Relaxed structures: NiSn with Pd on 1 of 10 Ni sites and Zn on 1 of 10 Sn sites

The cell and atoms relaxed within their starting symmetry. The learned potential PET-MAD chose the sites of any additives.

The crystal (Ni9PdSn9Zn), relaxed in r2SCAN:
20
Lattice="6.43 0.0007 -0.0577 0.0007 6.8051 -0.0171 -0.3308 -3.422 7.8007" pbc="T T T"
Ni 0.043 0.032 0.023
Zn 2.282 1.04 0.724
Sn 5.327 2.229 0.722
Ni 4.409 -0.009 1.523
Pd 1.228 3.288 1.507
Sn 3.477 4.539 2.297
Sn 0.217 5.696 2.309
Ni 2.424 0.007 3.057
Ni 5.637 3.404 3.112
Sn 4.627 1.132 3.847
Sn 1.448 2.24 3.944
Ni 0.425 -0.016 4.649
Ni 3.664 3.407 4.656
Sn 5.891 -2.268 5.442
Sn 2.649 -1.134 5.414
Ni 4.879 0.009 6.178
Ni 1.682 3.426 6.242
Sn 0.678 1.152 6.953
Sn 3.889 2.281 6.989
Ni 2.906 -0.022 7.709
